Relaxed crystal structures

Nb12SnGeSb2 (Fm-3), relaxed in r2SCAN:
{"group": "Fm-3", "cell": {"a": 10.511}, "sites": [["Nb", "48h", 0, 0.2441, 0.1245], ["Ge", "4a", 0, 0, 0], ["Sn", "4b", 0.5, 0.5, 0.5], ["Sb", "8c", 0.25, 0.25, 0.25]]}

Nb12AlSiSb2 (Fm-3), relaxed in r2SCAN:
{"group": "Fm-3", "cell": {"a": 10.437}, "sites": [["Nb", "48h", 0, 0.2456, 0.1218], ["Si", "4a", 0, 0, 0], ["Al", "4b", 0.5, 0.5, 0.5], ["Sb", "8c", 0.25, 0.25, 0.25]]}

Nb12AlSiSb2 (Fm-3), relaxed in PBEsol:
{"group": "Fm-3", "cell": {"a": 10.352}, "sites": [["Nb", "48h", 0, 0.2457, 0.1224], ["Si", "4a", 0, 0, 0], ["Al", "4b", 0.5, 0.5, 0.5], ["Sb", "8c", 0.25, 0.25, 0.25]]}

Nb6SnBi (Pm-3), relaxed in PBEsol:
{"group": "Pm-3", "cell": {"a": 5.285}, "sites": [["Nb", "6f", 0.2476, 0, 0.5], ["Sn", "1a", 0, 0, 0], ["Bi", "1b", 0.5, 0.5, 0.5]]}

Nb6GaTe (Pm-3), relaxed in PBEsol:
{"group": "Pm-3", "cell": {"a": 5.176}, "sites": [["Nb", "6f", 0.249, 0, 0.5], ["Ga", "1a", 0, 0, 0], ["Te", "1b", 0.5, 0.5, 0.5]]}

Nb12GaGe2Te (Fm-3), relaxed in r2SCAN:
{"group": "Fm-3", "cell": {"a": 10.37}, "sites": [["Nb", "48h", 0, 0.2448, 0.1245], ["Ga", "4a", 0, 0, 0], ["Te", "4b", 0.5, 0.5, 0.5], ["Ge", "8c", 0.25, 0.25, 0.25]]}

Nb12AlGe2Te (Fm-3), relaxed in PBEsol:
{"group": "Fm-3", "cell": {"a": 10.292}, "sites": [["Nb", "48h", 0, 0.2455, 0.1253], ["Al", "4a", 0, 0, 0], ["Te", "4b", 0.5, 0.5, 0.5], ["Ge", "8c", 0.25, 0.25, 0.25]]}

Nb12AlGe2Sb (Fm-3), relaxed in r2SCAN:
{"group": "Fm-3", "cell": {"a": 10.387}, "sites": [["Nb", "48h", 0, 0.245, 0.1245], ["Al", "4a", 0, 0, 0], ["Sb", "4b", 0.5, 0.5, 0.5], ["Ge", "8c", 0.25, 0.25, 0.25]]}

Nb12AlGe2Sb (Fm-3), relaxed in PBEsol:
{"group": "Fm-3", "cell": {"a": 10.3}, "sites": [["Nb", "48h", 0, 0.2455, 0.1258], ["Al", "4a", 0, 0, 0], ["Sb", "4b", 0.5, 0.5, 0.5], ["Ge", "8c", 0.25, 0.25, 0.25]]}

Nb12SnGe2Te (Fm-3), relaxed in r2SCAN:
{"group": "Fm-3", "cell": {"a": 10.437}, "sites": [["Nb", "48h", 0, 0.2497, 0.1266], ["Te", "4a", 0, 0, 0], ["Sn", "4b", 0.5, 0.5, 0.5], ["Ge", "8c", 0.25, 0.25, 0.25]]}
